Relaxed structures: P63/mmc Ta3AlC2(0001) on R-3m CaCN2(11-20)

11 cells of Ta3AlC2(0001) on 3 of CaCN2(11-20), with [1-100] along [1-10-1]; the film is strained by +4.2% and +0.0% in the plane and −1.8% along its normal. The learned potential PET-MAD placed the film on the substrate, for up to three pairs of terminations. DFT then relaxed up to 6 Å on each side of the interface, with the rest of the substrate held and the rest of the film rigid, and the same atoms of each slab alone.

The interface (22 Al, 74 C, 30 Ca, 60 N and 66 Ta atoms), relaxed in r2SCAN+rVV10:
252
Lattice="5.3789 0 0 -2.1205 17.5159 0 0 0 50.4" pbc="T T F"
C 2.707 0.005 7.533
N 3.745 0.66 7.539
C 0.207 5.844 7.533
N 1.245 6.498 7.539
C 3.086 11.683 7.533
N -1.255 12.337 7.539
N 4.55 5.188 7.56
N 2.05 11.026 7.56
N -0.45 16.865 7.56
Ca 4.14 2.926 7.681
Ca 1.641 8.764 7.681
Ca -0.859 14.603 7.681
Ca 0.011 0.003 9.245
Ca 2.89 5.842 9.245
Ca 0.39 11.681 9.245
N 0.329 2.423 9.374
C 1.445 2.923 9.376
N 2.561 3.424 9.363
N 3.208 8.261 9.374
C -1.055 8.762 9.376
N 0.062 9.262 9.363
N 0.708 14.1 9.374
C 1.824 14.601 9.376
N 2.941 15.101 9.363
C 2.691 0.002 11.163
N 3.822 0.48 11.16
Ca 4.133 2.921 11.217
N 4.439 5.362 11.171
C 0.191 5.84 11.163
N 1.322 6.319 11.16
Ca 1.633 8.759 11.217
N 1.939 11.2 11.171
C 3.07 11.679 11.163
N -1.178 12.158 11.16
Ca -0.867 14.598 11.217
N -0.561 17.039 11.171
Ca 0 0 13.027
N 0.309 2.435 13.027
C 1.439 2.919 13.027
N 2.57 3.404 13.027
Ca 2.879 5.839 13.027
N 3.188 8.274 13.027
C -1.06 8.758 13.027
N 0.071 9.242 13.027
Ca 0.379 11.677 13.027
N 0.688 14.112 13.027
C 1.819 14.597 13.027
N 2.95 15.081 13.027
C 2.689 0 14.86
N 3.82 0.484 14.86
Ca 4.129 2.919 14.86
N 4.438 5.354 14.86
C 0.19 5.839 14.86
N 1.321 6.323 14.86
Ca 1.629 8.758 14.86
N 1.938 11.193 14.86
C 3.069 11.677 14.86
N -1.179 12.161 14.86
Ca -0.871 14.597 14.86
N -0.562 17.032 14.86
Ca 0 0 16.694
N 0.309 2.435 16.694
C 1.439 2.919 16.694
N 2.57 3.404 16.694
Ca 2.879 5.839 16.694
N 3.188 8.274 16.694
C -1.06 8.758 16.694
N 0.071 9.242 16.694
Ca 0.379 11.677 16.694
N 0.688 14.112 16.694
C 1.819 14.597 16.694
N 2.95 15.081 16.694
C 2.689 0 18.527
N 3.82 0.484 18.527
Ca 4.129 2.919 18.527
N 4.438 5.354 18.527
C 0.19 5.839 18.527
N 1.321 6.323 18.527
Ca 1.629 8.758 18.527
N 1.938 11.193 18.527
C 3.069 11.677 18.527
N -1.179 12.161 18.527
Ca -0.871 14.597 18.527
N -0.562 17.032 18.527
Ca 2.904 5.859 20.255
Ca 0.329 11.688 20.302
Ca -2.111 17.471 20.297
N 0.363 2.383 20.367
C 1.481 2.895 20.368
N 2.597 3.409 20.372
N 3.172 8.305 20.427
C 4.31 8.772 20.414
N 0.071 9.236 20.411
N 2.915 15.079 20.449
N 0.655 14.101 20.47
C 1.785 14.589 20.459
N 4.652 5.359 21.823
N -1.446 12.216 21.937
C 0.384 5.849 21.972
N -0.38 16.931 21.997
N 1.488 6.351 22.12
C 2.825 11.705 22.068
C 0.71 17.491 22.086
N 3.904 0.564 22.18
Ca 4.218 3.035 22.23
N 1.727 11.181 22.198
Ca 1.595 8.743 22.399
Ca -0.966 14.555 22.453
Ca 0.418 0.512 23.607
Ca 3.272 6.039 23.592
Ca -0.144 11.31 23.66
N 0.626 2.767 24.039
N 2.851 3.82 24.049
N -0.049 8.982 24.124
N 2.684 14.449 24.397
C 1.726 3.32 24.466
N 3.005 8.278 24.475
N 0.374 13.592 24.57
C 4.088 9.161 24.707
C 1.732 13.594 24.806
Ta 0.68 8.942 26.071
Ta 0.473 2.479 26.214
Ta 3.128 4.063 26.203
Ta 3.51 13.655 26.196
Ta 0.877 15.246 26.192
Ta 3.127 0.821 26.338
Ta 3.261 7.337 26.311
Ta 3.476 10.473 26.348
Ta 0.838 12.196 26.335
Ta 0.557 5.724 26.374
Ta -1.741 16.823 26.385
C -0.381 4.082 27.424
C -0.25 7.325 27.443
C 4.921 0.912 27.529
C 2.271 2.482 27.485
C 2.36 5.683 27.507
C 2.478 8.908 27.505
C -0.129 10.465 27.498
C 2.607 12.113 27.525
C -0.044 13.699 27.51
C 2.684 15.211 27.469
C 0.068 16.841 27.516
Ta 1.331 0.932 28.811
Ta 4.087 2.528 28.757
Ta 1.417 4.095 28.772
Ta 4.15 5.67 28.804
Ta 1.532 7.292 28.805
Ta -1.06 8.879 28.787
Ta 1.629 10.483 28.825
Ta -0.983 12.075 28.846
Ta 1.777 13.694 28.806
Ta -0.871 15.27 28.807
Ta 1.855 16.854 28.839
C 3.141 0.95 30.098
C 0.492 2.528 30.097
C 3.23 4.112 30.097
C 0.588 5.704 30.09
C 3.34 7.302 30.1
C 0.711 8.895 30.111
C 3.456 10.486 30.102
C 0.816 12.095 30.107
C 3.562 13.689 30.108
C 0.911 15.275 30.108
C -1.723 16.86 30.107
Ta 4.934 0.953 31.319
Ta 2.297 2.546 31.319
Ta -0.341 4.138 31.319
Ta 2.4 5.73 31.319
Ta -0.238 7.323 31.319
Ta 2.503 8.915 31.319
Ta -0.134 10.507 31.319
Ta 2.607 12.1 31.319
Ta -0.031 13.692 31.319
Ta 2.71 15.284 31.319
Ta 0.073 16.877 31.319
Al 1.361 0.966 33.511
Al 4.102 2.558 33.511
Al 1.465 4.151 33.511
Al 4.206 5.743 33.511
Al 1.568 7.335 33.511
Al -1.07 8.928 33.511
Al 1.672 10.52 33.511
Al -0.966 12.112 33.511
Al 1.775 13.705 33.511
Al -0.863 15.297 33.511
Al 1.879 16.889 33.511
Ta 4.936 0.95 35.705
Ta 2.298 2.542 35.705
Ta -0.34 4.135 35.705
Ta 2.401 5.727 35.705
Ta -0.236 7.319 35.705
Ta 2.505 8.912 35.705
Ta -0.133 10.504 35.705
Ta 2.608 12.097 35.705
Ta -0.029 13.689 35.705
Ta 2.712 15.281 35.705
Ta 0.074 16.874 35.705
C 3.131 0.936 36.922
C 0.493 2.529 36.922
C 3.234 4.121 36.922
C 0.596 5.714 36.922
C 3.338 7.306 36.922
C 0.7 8.898 36.922
C 3.441 10.491 36.922
C 0.803 12.083 36.922
C 3.545 13.675 36.922
C 0.907 15.268 36.922
C -1.731 16.86 36.922
Ta 1.33 0.928 38.213
Ta 4.072 2.52 38.213
Ta 1.434 4.112 38.213
Ta 4.175 5.705 38.213
Ta 1.537 7.297 38.213
Ta 4.279 8.889 38.213
Ta 1.641 10.482 38.213
Ta -0.997 12.074 38.213
Ta 1.744 13.666 38.213
Ta -0.894 15.259 38.213
Ta 1.848 16.851 38.213
C 4.908 0.92 39.507
C 2.271 2.512 39.507
C -0.367 4.104 39.507
C 2.374 5.697 39.507
C -0.264 7.289 39.507
C 2.478 8.881 39.507
C -0.16 10.474 39.507
C 2.581 12.066 39.507
C -0.057 13.659 39.507
C 2.684 15.251 39.507
C 0.047 16.843 39.507
Ta 3.103 0.908 40.711
Ta 0.466 2.5 40.711
Ta 3.207 4.092 40.711
Ta 0.569 5.685 40.711
Ta 3.31 7.277 40.711
Ta 0.673 8.869 40.711
Ta 3.414 10.462 40.711
Ta 0.776 12.054 40.711
Ta 3.517 13.646 40.711
Ta 0.879 15.239 40.711
Ta -1.758 16.831 40.711
Al 1.315 0.897 42.874
Al 4.056 2.489 42.874
Al 1.418 4.082 42.874
Al 4.159 5.674 42.874
Al 1.521 7.266 42.874
Al 4.263 8.858 42.874
Al 1.625 10.451 42.874
Al -1.013 12.043 42.874
Al 1.728 13.636 42.874
Al -0.909 15.228 42.874
Al 1.832 16.82 42.874

The strained slab of P63/mmc Ta3AlC2(0001) alone (22 Al, 44 C and 66 Ta atoms), relaxed in r2SCAN+rVV10:
132
Lattice="5.3789 0 0 -2.1205 17.5159 0 0 0 30.24" pbc="T T F"
Ta 3.089 0.861 6.873
Ta 0.452 2.453 6.873
Ta 3.193 4.045 6.873
Ta 0.555 5.638 6.873
Ta 3.296 7.23 6.873
Ta 0.659 8.822 6.873
Ta 3.4 10.415 6.873
Ta 0.762 12.007 6.873
Ta 3.503 13.6 6.873
Ta 0.865 15.192 6.873
Ta -1.772 16.784 6.873
C 4.893 0.872 8.005
C 2.255 2.465 8.005
C -0.383 4.057 8.005
C 2.358 5.65 8.005
C -0.279 7.242 8.005
C 2.462 8.834 8.005
C -0.176 10.427 8.005
C 2.565 12.019 8.005
C -0.073 13.611 8.005
C 2.669 15.204 8.005
C 0.031 16.796 8.005
Ta 1.314 0.88 9.322
Ta 4.055 2.473 9.322
Ta 1.417 4.065 9.322
Ta 4.158 5.657 9.322
Ta 1.521 7.25 9.322
Ta 4.262 8.842 9.322
Ta 1.624 10.434 9.322
Ta -1.014 12.027 9.322
Ta 1.727 13.619 9.322
Ta -0.91 15.211 9.322
Ta 1.831 16.804 9.322
C 3.113 0.891 10.638
C 0.475 2.483 10.638
C 3.216 4.075 10.638
C 0.579 5.668 10.638
C 3.32 7.26 10.638
C 0.682 8.852 10.638
C 3.423 10.445 10.638
C 0.786 12.037 10.638
C 3.527 13.63 10.638
C 0.889 15.222 10.638
C -1.749 16.814 10.638
Ta 4.916 0.905 11.841
Ta 2.279 2.498 11.841
Ta -0.359 4.09 11.841
Ta 2.382 5.683 11.841
Ta -0.256 7.275 11.841
Ta 2.485 8.867 11.841
Ta -0.152 10.46 11.841
Ta 2.589 12.052 11.841
Ta -0.049 13.644 11.841
Ta 2.692 15.237 11.841
Ta 0.055 16.829 11.841
Al 1.343 0.918 14.032
Al 4.085 2.51 14.032
Al 1.447 4.103 14.032
Al 4.188 5.695 14.032
Al 1.55 7.287 14.032
Al 4.291 8.88 14.032
Al 1.654 10.472 14.032
Al -0.984 12.065 14.032
Al 1.757 13.657 14.032
Al -0.881 15.249 14.032
Al 1.861 16.842 14.032
Ta 4.918 0.902 16.226
Ta 2.28 2.495 16.226
Ta -0.358 4.087 16.226
Ta 2.383 5.679 16.226
Ta -0.254 7.272 16.226
Ta 2.487 8.864 16.226
Ta -0.151 10.456 16.226
Ta 2.59 12.049 16.226
Ta -0.047 13.641 16.226
Ta 2.694 15.233 16.226
Ta 0.056 16.826 16.226
C 3.113 0.889 17.443
C 0.475 2.481 17.443
C 3.216 4.073 17.443
C 0.578 5.666 17.443
C 3.32 7.258 17.443
C 0.682 8.85 17.443
C 3.423 10.443 17.443
C 0.785 12.035 17.443
C 3.527 13.627 17.443
C 0.889 15.22 17.443
C -1.749 16.812 17.443
Ta 1.312 0.88 18.735
Ta 4.054 2.472 18.735
Ta 1.416 4.064 18.735
Ta 4.157 5.657 18.735
Ta 1.519 7.249 18.735
Ta 4.261 8.842 18.735
Ta 1.623 10.434 18.735
Ta -1.015 12.026 18.735
Ta 1.726 13.619 18.735
Ta -0.912 15.211 18.735
Ta 1.83 16.803 18.735
C 4.89 0.872 20.029
C 2.253 2.464 20.029
C -0.385 4.056 20.029
C 2.356 5.649 20.029
C -0.282 7.241 20.029
C 2.459 8.834 20.029
C -0.178 10.426 20.029
C 2.563 12.018 20.029
C -0.075 13.611 20.029
C 2.666 15.203 20.029
C 0.029 16.795 20.029
Ta 3.085 0.86 21.232
Ta 0.448 2.452 21.232
Ta 3.189 4.045 21.232
Ta 0.551 5.637 21.232
Ta 3.292 7.229 21.232
Ta 0.654 8.822 21.232
Ta 3.396 10.414 21.232
Ta 0.758 12.006 21.232
Ta 3.499 13.599 21.232
Ta 0.861 15.191 21.232
Ta -1.776 16.783 21.232
Al 1.297 0.849 23.396
Al 4.038 2.441 23.396
Al 1.4 4.034 23.396
Al 4.141 5.626 23.396
Al 1.503 7.218 23.396
Al 4.245 8.811 23.396
Al 1.607 10.403 23.396
Al -1.031 11.995 23.396
Al 1.71 13.588 23.396
Al -0.927 15.18 23.396
Al 1.814 16.773 23.396

The interface (22 Al, 74 C, 30 Ca, 60 N and 66 Ta atoms), relaxed in r2SCAN+rVV10:
252
Lattice="5.3789 0 0 -2.1205 17.5159 0 0 0 50.4" pbc="T T F"
C 2.707 0.005 7.413
N 3.745 0.66 7.419
N 4.55 5.188 7.44
C 0.207 5.844 7.413
N 1.245 6.498 7.419
N 2.05 11.026 7.44
C 3.086 11.683 7.413
N -1.255 12.337 7.419
N -0.45 16.865 7.44
Ca 4.14 2.926 7.561
Ca 1.641 8.764 7.561
Ca -0.859 14.603 7.561
Ca 0.011 0.003 9.125
Ca 2.89 5.842 9.125
Ca 0.39 11.681 9.125
N 2.561 3.424 9.243
N 0.062 9.262 9.243
N 2.941 15.101 9.243
N 0.329 2.423 9.254
C 1.445 2.923 9.256
N 3.208 8.261 9.254
C -1.055 8.762 9.256
N 0.708 14.1 9.254
C 1.824 14.601 9.256
C 2.691 0.002 11.043
N 3.822 0.48 11.041
C 0.191 5.84 11.043
N 1.322 6.319 11.041
C 3.07 11.679 11.043
N -1.178 12.158 11.041
Ca 4.133 2.921 11.097
N 4.439 5.362 11.052
Ca 1.633 8.759 11.097
N 1.939 11.2 11.052
Ca -0.867 14.598 11.097
N -0.561 17.039 11.052
Ca 0 0 12.907
N 0.309 2.435 12.907
C 1.439 2.919 12.907
N 2.57 3.404 12.907
Ca 2.879 5.839 12.907
N 3.188 8.274 12.907
C -1.06 8.758 12.907
N 0.071 9.242 12.907
Ca 0.379 11.677 12.907
N 0.688 14.112 12.907
C 1.819 14.597 12.907
N 2.95 15.081 12.907
C 2.689 0 14.74
N 3.82 0.484 14.74
Ca 4.129 2.919 14.74
N 4.438 5.354 14.74
C 0.19 5.839 14.74
N 1.321 6.323 14.74
Ca 1.629 8.758 14.74
N 1.938 11.193 14.74
C 3.069 11.677 14.74
N -1.179 12.161 14.74
Ca -0.871 14.597 14.74
N -0.562 17.032 14.74
Ca 0 0 16.574
N 0.309 2.435 16.574
C 1.439 2.919 16.574
N 2.57 3.404 16.574
Ca 2.879 5.839 16.574
N 3.188 8.274 16.574
C -1.06 8.758 16.574
N 0.071 9.242 16.574
Ca 0.379 11.677 16.574
N 0.688 14.112 16.574
C 1.819 14.597 16.574
N 2.95 15.081 16.574
C 2.689 0 18.407
N 3.82 0.484 18.407
Ca 4.129 2.919 18.407
N 4.438 5.354 18.407
C 0.19 5.839 18.407
N 1.321 6.323 18.407
Ca 1.629 8.758 18.407
N 1.938 11.193 18.407
C 3.069 11.677 18.407
N -1.179 12.161 18.407
Ca -0.871 14.597 18.407
N -0.562 17.032 18.407
Ca 0.032 0.02 20.204
N 0.319 2.456 20.168
C 1.449 2.93 20.229
Ca 2.893 5.838 20.217
C -1.044 8.755 20.222
N 0.084 9.237 20.178
Ca 0.373 11.673 20.203
N 2.582 3.405 20.29
N 3.205 8.272 20.268
N 0.705 14.124 20.307
C 1.837 14.604 20.319
N 2.969 15.085 20.336
N 3.845 0.504 22.02
N 4.478 5.375 22.036
N 1.984 11.207 21.98
C 3.087 11.741 21.994
N -1.189 12.277 22
N -0.48 16.949 21.978
C 0.623 17.486 22.003
Ca 4.177 2.933 22.117
C 0.235 5.842 22.057
N 1.368 6.314 22.069
Ca 1.638 8.772 22.097
Ca -0.83 14.611 22.197
N 0.783 2.326 23.233
N -0.275 9.419 23.283
Ca 0.109 0.067 23.705
Ca 0.378 11.657 23.705
C 1.733 2.77 23.823
Ca 2.969 5.91 23.821
C 4.111 8.952 23.771
N 3.056 8.466 24.238
C 1.893 14.596 24.221
N 0.808 14.014 24.274
N 2.967 15.197 24.29
N 2.74 3.233 24.413
Al 2.765 8.494 26.193
Al 2.81 2.782 26.349
Al 3.299 11.95 26.335
Al 0.599 17.135 26.346
Al 0.352 7.021 26.37
Al 0.405 13.736 26.363
Al 3.208 15.436 26.398
Al 0.083 1.039 26.511
Al 0.031 4.395 26.48
Al 0.432 10.641 26.514
Al 2.862 5.819 26.653
Ta 1.215 8.923 28.54
Ta -1.331 13.738 28.527
Ta 1.405 15.343 28.519
Ta 3.621 1.026 28.602
Ta 0.995 2.603 28.573
Ta 3.719 4.169 28.642
Ta 3.868 7.362 28.619
Ta 3.95 10.518 28.591
Ta 1.336 12.162 28.594
Ta -1.224 16.923 28.608
Ta 1.088 5.749 28.716
C 1.824 0.99 29.829
C 4.59 2.574 29.841
C 2.051 7.361 29.847
C -0.566 8.942 29.821
C 2.14 10.531 29.804
C -0.494 12.125 29.795
C 2.261 13.745 29.797
C -0.385 15.303 29.8
C 2.341 16.911 29.808
C 1.935 4.145 29.872
C 4.658 5.758 29.871
Ta 0.038 0.974 31.132
Ta 2.772 2.56 31.127
Ta 0.135 4.148 31.144
Ta 0.244 7.358 31.146
Ta 2.98 8.939 31.113
Ta 0.356 10.527 31.107
Ta 3.097 12.123 31.127
Ta 0.448 13.716 31.104
Ta 3.185 15.298 31.104
Ta 0.559 16.893 31.125
Ta 2.89 5.755 31.16
C 3.614 0.963 32.428
C 0.977 2.556 32.428
C 3.718 4.148 32.428
C 1.08 5.74 32.428
C 3.821 7.333 32.428
C 1.184 8.925 32.428
C 3.925 10.517 32.428
C 1.287 12.11 32.428
C -1.351 13.702 32.428
C 1.391 15.294 32.428
C -1.247 16.887 32.428
Ta 1.81 0.949 33.645
Ta 4.551 2.541 33.645
Ta 1.913 4.134 33.645
Ta 4.654 5.726 33.645
Ta 2.016 7.319 33.645
Ta -0.621 8.911 33.645
Ta 2.12 10.503 33.645
Ta -0.518 12.096 33.645
Ta 2.223 13.688 33.645
Ta -0.414 15.28 33.645
Ta 2.327 16.873 33.645
Al 0.01 0.935 35.833
Al 2.751 2.528 35.833
Al 0.113 4.12 35.833
Al 2.854 5.712 35.833
Al 0.217 7.305 35.833
Al 2.958 8.897 35.833
Al 0.32 10.489 35.833
Al 3.061 12.082 35.833
Al 0.423 13.674 35.833
Al 3.165 15.267 35.833
Al 0.527 16.859 35.833
Ta 1.81 0.951 38.027
Ta 4.551 2.543 38.027
Ta 1.913 4.135 38.027
Ta 4.655 5.728 38.027
Ta 2.017 7.32 38.027
Ta -0.621 8.912 38.027
Ta 2.12 10.505 38.027
Ta -0.517 12.097 38.027
Ta 2.224 13.689 38.027
Ta -0.414 15.282 38.027
Ta 2.327 16.874 38.027
C 3.62 0.966 39.229
C 0.982 2.559 39.229
C 3.723 4.151 39.229
C 1.085 5.743 39.229
C 3.827 7.336 39.229
C 1.189 8.928 39.229
C 3.93 10.52 39.229
C 1.292 12.113 39.229
C -1.345 13.705 39.229
C 1.396 15.297 39.229
C -1.242 16.89 39.229
Ta 0.047 0.981 40.529
Ta 2.788 2.573 40.529
Ta 0.15 4.165 40.529
Ta 2.892 5.758 40.529
Ta 0.254 7.35 40.529
Ta 2.995 8.942 40.529
Ta 0.357 10.535 40.529
Ta 3.098 12.127 40.529
Ta 0.461 13.72 40.529
Ta 3.202 15.312 40.529
Ta 0.564 16.904 40.529
C 1.839 0.986 41.821
C 4.581 2.578 41.821
C 1.943 4.171 41.821
C -0.695 5.763 41.821
C 2.046 7.355 41.821
C -0.591 8.948 41.821
C 2.15 10.54 41.821
C -0.488 12.132 41.821
C 2.253 13.725 41.821
C -0.384 15.317 41.821
C 2.357 16.909 41.821
Ta 3.636 0.991 43.025
Ta 0.998 2.583 43.025
Ta 3.739 4.176 43.025
Ta 1.101 5.768 43.025
Ta 3.843 7.36 43.025
Ta 1.205 8.953 43.025
Ta 3.946 10.545 43.025
Ta 1.308 12.137 43.025
Ta -1.329 13.73 43.025
Ta 1.412 15.322 43.025
Ta -1.226 16.914 43.025

The strained slab of P63/mmc Ta3AlC2(0001) alone (22 Al, 44 C and 66 Ta atoms), relaxed in r2SCAN+rVV10:
132
Lattice="5.3789 0 0 -2.1205 17.5159 0 0 0 30.24" pbc="T T F"
Al 0.124 1.009 6.777
Al 2.867 2.602 6.777
Al 0.228 4.193 6.777
Al 2.97 5.786 6.777
Al 0.332 7.379 6.777
Al 3.072 8.97 6.777
Al 0.436 10.563 6.777
Al 3.177 12.156 6.777
Al 0.539 13.747 6.777
Al 3.28 15.34 6.777
Al 0.643 16.932 6.777
Ta 3.699 0.997 8.96
Ta 1.061 2.589 8.96
Ta 3.802 4.182 8.96
Ta 1.164 5.774 8.96
Ta 3.906 7.366 8.96
Ta 1.268 8.959 8.96
Ta 4.009 10.551 8.96
Ta 1.371 12.143 8.96
Ta -1.267 13.736 8.96
Ta 1.475 15.328 8.96
Ta -1.163 16.921 8.96
C 1.899 0.988 10.195
C 4.64 2.581 10.196
C 2.003 4.173 10.195
C -0.635 5.765 10.196
C 2.106 7.358 10.195
C -0.532 8.95 10.196
C 2.21 10.543 10.196
C -0.428 12.135 10.196
C 2.313 13.727 10.196
C -0.325 15.319 10.195
C 2.417 16.912 10.196
Ta 0.101 0.981 11.502
Ta 2.84 2.573 11.502
Ta 0.204 4.165 11.502
Ta 2.944 5.758 11.502
Ta 0.307 7.35 11.502
Ta 3.047 8.942 11.502
Ta 0.41 10.534 11.502
Ta 3.152 12.127 11.502
Ta 0.512 13.72 11.502
Ta 3.256 15.311 11.502
Ta 0.616 16.904 11.502
C 3.678 0.97 12.794
C 1.04 2.562 12.794
C 3.781 4.155 12.794
C 1.144 5.747 12.794
C 3.885 7.339 12.794
C 1.247 8.932 12.794
C 3.988 10.524 12.794
C 1.35 12.116 12.794
C -1.287 13.709 12.794
C 1.454 15.301 12.794
C -1.184 16.893 12.794
Ta 1.873 0.956 14.012
Ta 4.614 2.548 14.012
Ta 1.976 4.141 14.012
Ta -0.661 5.733 14.012
Ta 2.08 7.325 14.012
Ta -0.558 8.918 14.012
Ta 2.183 10.51 14.012
Ta -0.454 12.102 14.012
Ta 2.287 13.695 14.012
Ta -0.351 15.287 14.012
Ta 2.39 16.879 14.012
Al 0.073 0.942 16.2
Al 2.814 2.534 16.2
Al 0.176 4.127 16.2
Al 2.918 5.719 16.2
Al 0.28 7.311 16.2
Al 3.021 8.904 16.2
Al 0.383 10.496 16.2
Al 3.124 12.089 16.2
Al 0.487 13.681 16.2
Al 3.228 15.273 16.2
Al 0.59 16.866 16.2
Ta 1.873 0.957 18.393
Ta 4.614 2.55 18.393
Ta 1.977 4.142 18.393
Ta -0.661 5.734 18.393
Ta 2.08 7.327 18.393
Ta -0.557 8.919 18.393
Ta 2.184 10.511 18.393
Ta -0.454 12.104 18.393
Ta 2.287 13.696 18.393
Ta -0.351 15.289 18.393
Ta 2.391 16.881 18.393
C 3.683 0.973 19.596
C 1.045 2.565 19.596
C 3.787 4.158 19.596
C 1.149 5.75 19.596
C 3.89 7.342 19.596
C 1.252 8.935 19.596
C 3.993 10.527 19.596
C 1.356 12.119 19.596
C -1.282 13.712 19.596
C 1.459 15.304 19.596
C -1.179 16.896 19.596
Ta 0.11 0.987 20.896
Ta 2.851 2.58 20.896
Ta 0.214 4.172 20.896
Ta 2.955 5.764 20.896
Ta 0.317 7.357 20.896
Ta 3.058 8.949 20.896
Ta 0.42 10.542 20.896
Ta 3.162 12.134 20.896
Ta 0.524 13.726 20.896
Ta 3.265 15.319 20.896
Ta 0.627 16.911 20.896
C 1.903 0.993 22.188
C 4.644 2.585 22.188
C 2.006 4.177 22.188
C -0.632 5.77 22.188
C 2.11 7.362 22.188
C -0.528 8.954 22.188
C 2.213 10.547 22.188
C -0.425 12.139 22.188
C 2.316 13.731 22.188
C -0.321 15.324 22.188
C 2.42 16.916 22.188
Ta 3.699 0.997 23.391
Ta 1.061 2.59 23.391
Ta 3.803 4.182 23.391
Ta 1.165 5.775 23.391
Ta 3.906 7.367 23.391
Ta 1.268 8.959 23.391
Ta 4.01 10.552 23.391
Ta 1.372 12.144 23.391
Ta -1.266 13.736 23.391
Ta 1.475 15.329 23.391
Ta -1.163 16.921 23.391
